Relaxed point defects in SnSiGe2 (I-42d)

Each is one defect in a periodic cell, named by the atoms that it adds and removes. Nearby atoms may have rearranged, and its site needn't be the most stable one. Unless it was free, the lattice is the bulk crystal's, which may come from another functional.

One interstitial Ge atom (Ge25Si12Sn12, charge +1, atomic moments summing to 0.5 μB), relaxed in r2SCAN+rVV10:
49
Lattice="2.9088 -8.7263 -5.7673 2.9088 8.7263 -5.7673 8.7263 -2.9088 5.7673" pbc="T T T"
Sn 5.931 -2.813 -8.51
Ge 4.516 1.135 -7.315
Ge 4.314 -4.561 -7.154
Ge 7.422 -1.202 -7.104
Sn 3.073 2.784 -5.905
Si 5.835 -5.829 -5.781
Sn 2.924 8.702 -5.759
Sn 8.789 -2.943 -5.706
Si 5.869 -0.014 -5.74
Si 11.614 -0.018 -5.749
Ge 4.574 -7.277 -4.34
Ge 7.056 -4.352 -4.322
Ge 12.88 -4.352 -4.313
Ge 4.547 -1.433 -4.32
Ge 10.384 -1.443 -4.268
Ge 7.094 1.48 -4.311
Ge 4.577 4.368 -4.335
Si 5.852 -8.702 -2.909
Sn 2.946 -5.801 -2.925
Si 5.797 -2.897 -2.898
Si 11.618 -2.923 -2.877
Sn 2.902 0.019 -2.885
Sn 8.706 -0.009 -2.871
Si 5.806 2.9 -2.915
Sn 8.673 -5.781 -2.846
Ge 10.207 1.63 -1.463
Ge 4.359 1.666 -1.469
Ge 7.234 4.199 -1.503
Ge 10.139 -10.038 -1.384
Ge 7.271 -7.474 -1.417
Ge 4.374 -4.175 -1.444
Ge 10.163 -4.157 -1.425
Ge 1.463 -1.648 -1.447
Ge 7.239 -1.645 -1.442
Si 8.661 2.937 -0.062
Sn 5.826 -5.81 0.004
Sn 11.607 -5.788 0.027
Si 2.92 -2.909 -0.027
Si 8.691 -2.899 -0.025
Sn 5.759 -0.01 -0.039
Ge 7.465 -4.352 1.446
Ge 4.157 -1.456 1.431
Ge 9.969 -1.457 1.422
Ge 7.336 1.473 1.442
Ge 10.183 1.475 1.427
Ge 9.969 -7.286 1.45
Si 8.742 -5.803 2.867
Sn 5.812 -2.898 2.859
Si 8.642 -0.019 2.892

One interstitial Ge atom (Ge25Si12Sn12, charge -1, atomic moments summing to 0.5 μB), loosely relaxed in r2SCAN+rVV10:
49
Lattice="2.9088 -8.7263 -5.7673 2.9088 8.7263 -5.7673 8.7263 -2.9088 5.7673" pbc="T T T"
Sn 5.823 -0.008 -11.482
Sn 5.875 -2.962 -8.668
Si 8.75 -0.012 -8.625
Sn 5.845 2.899 -8.616
Ge 4.392 -4.543 -7.17
Ge 7.254 -1.256 -7.203
Ge 4.372 1.241 -7.209
Si 5.784 -0.026 -5.806
Si 5.842 -5.821 -5.742
Sn 2.923 -2.907 -5.734
Sn 8.674 -2.878 -5.74
Si 11.649 -0.011 -5.747
Sn 3.003 2.777 -5.662
Sn 8.737 2.889 -5.708
Si 5.836 5.769 -5.703
Ge 4.587 -7.279 -4.291
Ge 7.087 -4.372 -4.273
Ge 4.578 -1.46 -4.304
Ge 10.392 -1.488 -4.322
Ge 7.064 1.362 -4.329
Ge 12.891 -4.342 -4.209
Ge 4.684 4.251 -4.224
Si 5.817 -2.926 -2.854
Sn 8.735 -0.101 -2.878
Sn 8.747 -5.823 -2.849
Si 11.611 -2.884 -2.839
Sn 2.97 -0.009 -2.821
Si 5.953 2.866 -2.811
Sn 8.752 5.797 -2.835
Ge 9.298 2.366 -2.363
Ge 10.203 -9.993 -1.4
Ge 7.283 -7.465 -1.407
Ge 4.377 -4.18 -1.39
Ge 10.185 -4.159 -1.4
Ge 1.488 -1.661 -1.383
Ge 7.255 -1.654 -1.411
Ge 4.411 1.666 -1.409
Ge 7.278 4.196 -1.323
Ge 11.128 2.311 -0.407
Si 8.746 -2.865 -0.003
Sn 5.83 0 0.049
Si 8.757 2.918 0.086
Ge 7.524 -4.332 1.439
Ge 10.012 -7.304 1.475
Ge 4.193 -1.476 1.49
Ge 10.01 -1.494 1.516
Ge 7.5 1.44 1.494
Si 8.764 -5.842 2.887
Si 8.76 -0.013 2.927

One interstitial Ge atom (Ge25Si12Sn12, charge -3, atomic moments summing to 0.5 μB), loosely relaxed in r2SCAN+rVV10:
49
Lattice="2.9088 -8.7263 -5.7673 2.9088 8.7263 -5.7673 8.7263 -2.9088 5.7673" pbc="T T T"
Sn 5.825 -2.956 -8.625
Sn 5.852 2.881 -8.635
Ge 4.355 -4.691 -7.266
Ge 7.358 -1.3 -7.222
Ge 4.404 1.182 -7.213
Sn 2.959 -2.959 -5.857
Si 5.91 -5.815 -5.778
Sn 8.875 -3.015 -5.82
Si 5.834 -0.097 -5.767
Si 11.68 -0.07 -5.779
Sn 2.945 2.845 -5.771
Si 5.807 5.812 -5.761
Sn 8.731 2.783 -5.719
Ge 6.296 -3.513 -5.067
Ge 8.326 -5.577 -4.882
Ge 12.974 -4.39 -4.381
Ge 4.652 -7.235 -4.305
Ge 4.529 -1.506 -4.286
Ge 10.418 -1.509 -4.31
Ge 7.049 1.377 -4.288
Ge 4.57 4.344 -4.319
Sn 2.898 0.03 -2.961
Si 5.878 -8.743 -2.907
Si 11.679 -2.99 -2.913
Sn 8.742 -0.068 -2.879
Si 5.85 2.885 -2.89
Si 5.856 -3.014 -2.775
Sn 7.849 -5.104 -2.377
Ge 10.227 -10.031 -1.467
Ge 10.215 -4.276 -1.513
Ge 1.502 -1.649 -1.474
Ge 4.398 1.6 -1.46
Ge 10.269 1.594 -1.497
Ge 7.433 4.108 -1.534
Ge 7.349 -7.53 -1.447
Ge 7.296 -1.689 -1.39
Ge 4.358 -4.223 -1.34
Si 8.84 -2.963 -0.067
Sn 0.094 0.017 -0.006
Sn 5.95 0.054 0.047
Si 8.821 2.809 -0.044
Ge 10.063 -7.307 1.403
Ge 7.55 -4.413 1.364
Ge 4.228 -1.45 1.405
Ge 9.945 -1.457 1.446
Ge 7.442 1.672 1.614
Si 8.801 -5.851 2.834
Sn 5.912 -2.949 2.791
Si 8.676 -0.005 2.789

One interstitial Si atom (Ge24Si13Sn12, charge +2), loosely relaxed in r2SCAN+rVV10:
49
Lattice="2.9088 -8.7263 -5.7673 2.9088 8.7263 -5.7673 8.7263 -2.9088 5.7673" pbc="T T T"
Sn 5.902 -2.813 -8.532
Ge 4.501 1.157 -7.303
Ge 4.323 -4.544 -7.153
Ge 7.404 -1.203 -7.117
Sn 3.043 2.789 -5.87
Si 5.83 -5.828 -5.784
Si 11.617 -0.005 -5.757
Sn 8.774 -2.934 -5.714
Si 5.869 -0.01 -5.743
Ge 4.565 -7.27 -4.34
Ge 7.043 -4.344 -4.329
Ge 12.892 -4.347 -4.324
Ge 4.552 -1.434 -4.327
Ge 10.38 -1.442 -4.285
Ge 7.092 1.487 -4.316
Ge 4.549 4.369 -4.328
Si 5.845 -8.706 -2.912
Sn 2.944 -5.797 -2.919
Si 5.79 -2.898 -2.892
Si 11.626 -2.917 -2.875
Sn 2.925 0.026 -2.88
Sn 8.703 -0.008 -2.878
Si 5.81 2.919 -2.901
Sn 8.673 -5.763 -2.844
Ge 7.255 -1.657 -1.454
Ge 1.474 -1.648 -1.466
Ge 10.217 1.615 -1.47
Ge 7.256 4.207 -1.486
Ge 10.136 -10.043 -1.384
Ge 7.272 -7.477 -1.435
Ge 4.369 -4.178 -1.434
Ge 10.178 -4.157 -1.423
Ge 4.378 1.669 -1.448
Sn 5.83 -5.818 -0.008
Sn 11.605 -5.789 0.038
Si 2.904 -2.915 -0.023
Si 8.698 -2.908 -0.025
Sn 0.04 -0.025 -0.009
Sn 5.784 -0.033 -0.043
Si 8.702 2.92 -0.043
Ge 7.464 -4.362 1.434
Ge 4.152 -1.463 1.433
Ge 9.971 -1.466 1.435
Si 10.107 1.44 1.447
Ge 7.342 1.482 1.444
Ge 9.973 -7.29 1.45
Sn 5.824 -2.897 2.846
Si 8.746 -5.801 2.859
Si 8.653 -0.023 2.917

One interstitial Si atom (Ge24Si13Sn12, charge +1, atomic moments summing to 0.4 μB), relaxed in r2SCAN+rVV10:
49
Lattice="2.9088 -8.7263 -5.7673 2.9088 8.7263 -5.7673 8.7263 -2.9088 5.7673" pbc="T T T"
Sn 5.921 -2.859 -8.558
Ge 4.49 1.163 -7.291
Ge 4.318 -4.557 -7.162
Ge 7.39 -1.231 -7.129
Si 5.831 -5.83 -5.783
Si 5.866 -0.017 -5.751
Si 11.617 -0.02 -5.751
Sn 3.062 2.814 -5.841
Sn 2.92 8.702 -5.759
Sn 8.786 -2.944 -5.72
Ge 4.569 -7.28 -4.337
Ge 12.888 -4.362 -4.298
Ge 7.053 -4.346 -4.329
Ge 10.384 -1.451 -4.275
Ge 4.541 -1.429 -4.324
Ge 7.101 1.467 -4.314
Ge 4.614 4.368 -4.331
Si 5.843 -8.711 -2.902
Sn 2.942 -5.803 -2.92
Si 5.797 -2.892 -2.906
Si 11.621 -2.921 -2.871
Sn 2.896 0.022 -2.884
Sn 8.717 -0.012 -2.869
Si 5.834 2.897 -2.906
Sn 8.657 -5.779 -2.846
Ge 4.382 -4.174 -1.452
Ge 10.224 1.617 -1.451
Ge 4.359 1.672 -1.477
Ge 7.264 4.193 -1.494
Ge 10.157 -10.021 -1.395
Ge 7.265 -7.482 -1.412
Ge 10.159 -4.158 -1.43
Ge 1.466 -1.65 -1.439
Ge 7.236 -1.641 -1.446
Sn 5.827 -5.81 0.006
Sn 11.606 -5.789 0.023
Si 2.939 -2.907 -0.032
Si 8.691 -2.895 -0.029
Sn 5.75 -0.007 -0.043
Si 8.69 2.918 -0.038
Ge 9.971 -7.287 1.449
Ge 7.468 -4.349 1.446
Ge 4.16 -1.454 1.435
Ge 9.961 -1.446 1.424
Ge 7.324 1.478 1.441
Si 10.106 1.477 1.433
Si 8.745 -5.801 2.869
Sn 5.823 -2.889 2.862
Si 8.658 0.013 2.869

One interstitial Sn atom (Ge24Si12Sn13, charge +2), relaxed in r2SCAN+rVV10:
49
Lattice="2.9088 -8.7263 -5.7673 2.9088 8.7263 -5.7673 8.7263 -2.9088 5.7673" pbc="T T T"
Sn 5.96 -2.712 -8.4
Ge 4.589 1.093 -7.372
Ge 4.304 -4.561 -7.12
Ge 7.504 -1.135 -7.035
Sn 3.094 2.699 -5.994
Si 5.838 -5.825 -5.779
Sn 8.799 -2.939 -5.682
Si 5.886 -0.009 -5.719
Si 11.601 -0.003 -5.743
Ge 4.58 -7.267 -4.346
Ge 7.044 -4.341 -4.32
Ge 12.888 -4.338 -4.325
Ge 4.554 -1.436 -4.32
Ge 10.381 -1.429 -4.254
Ge 7.078 1.506 -4.305
Ge 4.54 4.376 -4.336
Si 5.869 -8.685 -2.912
Sn 2.962 -5.783 -2.943
Sn 8.68 -5.763 -2.853
Si 5.787 -2.9 -2.889
Si 11.631 -2.921 -2.878
Sn 2.913 0.014 -2.883
Sn 8.672 -0.014 -2.88
Si 5.776 2.924 -2.91
Ge 1.458 -1.651 -1.469
Ge 10.188 1.62 -1.515
Ge 4.359 1.666 -1.46
Ge 7.214 4.23 -1.523
Ge 7.284 -7.456 -1.429
Ge 4.362 -4.174 -1.429
Ge 10.181 -4.161 -1.43
Ge 7.239 -1.658 -1.445
Ge 10.095 -10.079 -1.348
Si 8.64 2.955 -0.095
Sn 5.818 -5.818 -0.007
Sn 11.603 -5.784 0.044
Si 2.89 -2.908 -0.027
Si 8.688 -2.925 -0.038
Sn 0.04 -0.029 0.005
Sn 5.765 -0.024 -0.05
Ge 9.969 -7.283 1.447
Ge 7.453 -4.365 1.427
Ge 4.144 -1.456 1.424
Ge 9.959 -1.508 1.427
Ge 7.317 1.473 1.435
Sn 10.266 1.429 1.455
Si 8.733 -5.803 2.849
Sn 5.807 -2.898 2.831
Si 8.58 -0.079 2.952
